Relaxed structures: Fm-3m CoSi2(110) on P21/c Ba2TiO4(10-1)

4 cells of CoSi2(110) on 1 of Ba2TiO4(10-1), with [1-10] along [010]; the film is strained by +2.0% and −1.1% in the plane and +0.0% along its normal. The learned potential PET-MAD placed the film on the substrate, for up to three pairs of terminations. DFT then relaxed up to 6 Å on each side of the interface, with the rest of the substrate held and the rest of the film rigid, and the same atoms of each slab alone.

The interface (24 Ba, 28 Co, 48 O, 56 Si and 12 Ti atoms), relaxed in r2SCAN+rVV10:
168
Lattice="7.6536 0 0 0 10.497 0 0 0 44.8" pbc="T T F"
O 0.936 0.413 7.14
O 4.827 2.398 7.256
Ba 2.191 2.599 7.618
O 3.703 9.778 7.86
Ba 6.048 0.283 8.084
Ti 5.717 3.523 8.341
O 7.555 3.457 8.297
O 5.271 5.269 8.265
Ti 1.97 10.087 8.354
Ba 3.798 7.308 8.552
Ba 0.019 6.218 8.788
O 1.312 8.497 8.926
O 1.928 0.828 9.72
O 5.297 2.916 10.01
O 2.398 5.77 9.981
O 5.892 7.609 10.046
O 6.219 10.436 10.893
Ba 0.02 2.288 11.181
O 7.563 5.057 11.206
Ba 4.984 5.149 11.353
Ti 5.535 8.811 11.36
Ti 1.672 5.25 11.55
Ba 1.205 8.904 11.55
Ba 3.81 1.307 11.563
O 3.757 8.923 11.565
O 2.439 3.667 11.996
O 2.032 6.476 12.847
O 6.312 8.313 12.945
O 1.341 0.73 12.98
O 5.622 2.567 13.079
O 5.209 5.358 14.019
O 3.91 0.063 14.277
Ba 3.83 7.769 14.338
Ba 6.448 0.152 14.383
Ti 5.966 3.741 14.423
Ti 2.139 0.236 14.545
Ba 2.622 3.825 14.585
Ba 0.004 6.705 14.629
O 0.083 3.913 14.691
O 1.383 9.116 14.948
O 1.795 1.409 15.889
O 5.168 3.247 15.988
O 2.486 6.16 16.023
O 5.859 7.997 16.121
O 6.271 0.291 17.062
O 7.57 5.494 17.319
Ba 7.65 2.702 17.381
Ba 5.032 5.582 17.425
Ti 5.514 9.171 17.465
Ti 1.687 5.666 17.587
Ba 1.205 9.255 17.628
Ba 3.823 1.638 17.672
O 3.744 9.344 17.733
O 2.444 4.049 17.991
O 2.032 6.84 18.932
O 6.312 8.677 19.03
O 1.341 1.093 19.065
O 5.622 2.931 19.163
O 5.187 5.663 20.206
O 3.915 0.409 20.352
Ba 3.855 8.091 20.382
Ba 6.445 0.526 20.472
Ti 6.067 4.073 20.499
O 0.181 4.304 20.456
Ti 2.14 0.527 20.607
Ba 2.67 4.096 20.624
Ba 7.645 7.052 20.692
O 1.437 9.373 20.864
O 1.787 1.499 22.093
O 5.489 3.463 22.121
O 2.321 6.778 22.175
O 5.63 8.305 22.48
O 6.36 0.5 23.04
O 2.44 4.22 23.238
O 7.547 5.657 23.167
Ti 1.632 5.793 23.52
Ba 5.034 5.884 23.477
Ba 0.069 2.787 23.578
Ba 1.53 9.248 23.592
Ba 3.934 2.075 23.724
Ti 5.616 9.557 23.786
O 3.89 10.014 24.16
O 2.229 6.853 24.99
O 6.901 8.863 25.112
Co 4.074 10.196 26.252
Co 0.277 10.242 26.439
Si 2.095 1.127 26.466
Si 5.994 1.058 26.53
Si 5.963 3.546 26.474
Si 2.136 3.626 26.516
Co 0.213 4.825 26.54
Si 2.158 6.172 26.546
Co 4.074 4.814 26.577
Si 5.97 8.968 26.559
Si 5.972 6.061 26.701
Si 2.182 9.107 26.771
Si 0.235 1.018 28.34
Si 4.046 0.986 28.254
Si 0.253 6.272 28.323
Si 4.048 6.27 28.34
Co 2.152 7.604 28.314
Co 5.977 7.616 28.291
Co 2.14 2.314 28.413
Co 5.95 2.3 28.416
Si 0.224 3.603 28.414
Si 4.048 3.596 28.442
Si 0.217 8.906 28.373
Si 4.078 8.906 28.355
Si 5.97 3.686 30.242
Co 0.228 4.99 30.218
Co 4.06 4.994 30.232
Si 2.143 6.277 30.229
Si 5.972 6.283 30.226
Si 2.143 8.914 30.232
Si 5.971 8.912 30.222
Co 0.229 10.209 30.226
Co 4.058 10.217 30.204
Si 2.142 1 30.264
Si 5.97 0.996 30.274
Si 2.143 3.688 30.25
Si 0.231 1.057 32.107
Si 4.057 1.057 32.107
Co 2.143 2.356 32.107
Co 5.97 2.356 32.107
Si 0.23 3.654 32.106
Si 4.056 3.654 32.106
Si 0.231 6.305 32.107
Si 4.057 6.305 32.107
Co 2.143 7.604 32.107
Co 5.97 7.604 32.107
Si 0.23 8.902 32.106
Si 4.056 8.902 32.106
Si 2.143 1.028 33.955
Si 5.97 1.028 33.955
Si 2.143 3.687 33.954
Si 5.97 3.687 33.954
Co 0.228 4.98 33.99
Co 4.055 4.98 33.99
Si 2.143 6.277 33.955
Si 5.97 6.277 33.955
Si 2.143 8.936 33.954
Si 5.97 8.936 33.954
Co 0.228 10.229 33.99
Co 4.055 10.229 33.99
Co 2.144 2.358 35.826
Co 5.971 2.358 35.826
Co 2.144 7.606 35.826
Co 5.971 7.606 35.826
Si 0.231 1.052 35.858
Si 4.058 1.052 35.858
Si 0.231 3.665 35.858
Si 4.058 3.665 35.858
Si 0.231 6.301 35.858
Si 4.058 6.301 35.858
Si 0.231 8.913 35.858
Si 4.058 8.913 35.858
Si 2.141 0.985 37.629
Si 5.968 0.985 37.629
Si 2.141 3.729 37.634
Si 5.968 3.729 37.634
Si 2.141 6.233 37.629
Si 5.968 6.233 37.629
Si 2.141 8.978 37.634
Si 5.968 8.978 37.634
Co 0.226 4.982 37.69
Co 4.053 4.982 37.69
Co 0.226 10.231 37.69
Co 4.053 10.231 37.69

The strained slab of Fm-3m CoSi2(110) alone (28 Co and 56 Si atoms), relaxed in r2SCAN+rVV10:
84
Lattice="7.6536 0 0 0 10.497 0 0 0 25.6" pbc="T T F"
Co 0.211 4.986 7.161
Co 4.038 4.986 7.161
Co 0.211 10.148 7.161
Co 4.038 10.148 7.161
Si 2.125 0.898 7.271
Si 5.952 0.899 7.271
Si 2.124 3.738 7.271
Si 5.951 3.738 7.271
Si 2.125 6.31 7.252
Si 5.951 6.31 7.252
Si 2.125 8.824 7.252
Si 5.951 8.824 7.252
Si 0.211 0.999 9.025
Si 4.038 0.999 9.025
Co 2.125 2.318 9
Co 5.952 2.318 9
Si 0.211 3.638 9.025
Si 4.038 3.638 9.025
Si 0.211 6.259 9.056
Si 4.038 6.259 9.056
Co 2.125 7.567 9.147
Co 5.952 7.567 9.146
Si 0.211 8.875 9.056
Si 4.038 8.875 9.056
Si 2.125 1.008 10.917
Si 5.952 1.008 10.917
Si 2.125 3.628 10.918
Si 5.952 3.628 10.918
Co 0.211 4.919 10.916
Co 4.038 4.919 10.916
Co 0.211 10.214 10.916
Co 4.038 10.214 10.916
Si 2.125 6.198 10.96
Si 5.952 6.198 10.96
Si 2.125 8.936 10.96
Si 5.952 8.936 10.96
Si 0.212 1.019 12.798
Si 4.039 1.019 12.798
Co 2.125 2.318 12.798
Co 5.952 2.318 12.798
Si 0.211 3.616 12.798
Si 4.038 3.616 12.798
Si 0.212 6.268 12.798
Si 4.039 6.268 12.798
Co 2.125 7.567 12.798
Co 5.952 7.567 12.798
Si 0.211 8.865 12.798
Si 4.038 8.865 12.798
Si 2.125 0.991 14.647
Si 5.951 0.991 14.647
Si 2.125 3.65 14.646
Si 5.952 3.65 14.646
Si 2.125 6.239 14.647
Si 5.951 6.239 14.647
Si 2.125 8.898 14.646
Si 5.952 8.898 14.646
Co 0.21 4.943 14.681
Co 4.037 4.943 14.681
Co 0.21 10.191 14.681
Co 4.037 10.191 14.681
Si 0.213 1.015 16.549
Si 4.04 1.015 16.549
Co 2.125 2.32 16.517
Co 5.952 2.32 16.517
Si 0.212 3.627 16.549
Si 4.039 3.627 16.549
Si 0.213 6.263 16.549
Si 4.04 6.263 16.549
Co 2.125 7.569 16.517
Co 5.952 7.569 16.517
Si 0.212 8.876 16.549
Si 4.039 8.876 16.549
Si 2.123 0.947 18.32
Si 5.95 0.947 18.32
Si 2.122 3.692 18.326
Si 5.949 3.692 18.326
Si 2.123 6.196 18.32
Si 5.95 6.196 18.32
Si 2.122 8.94 18.326
Si 5.949 8.94 18.326
Co 0.208 4.945 18.381
Co 4.034 4.945 18.381
Co 0.208 10.193 18.381
Co 4.034 10.193 18.381
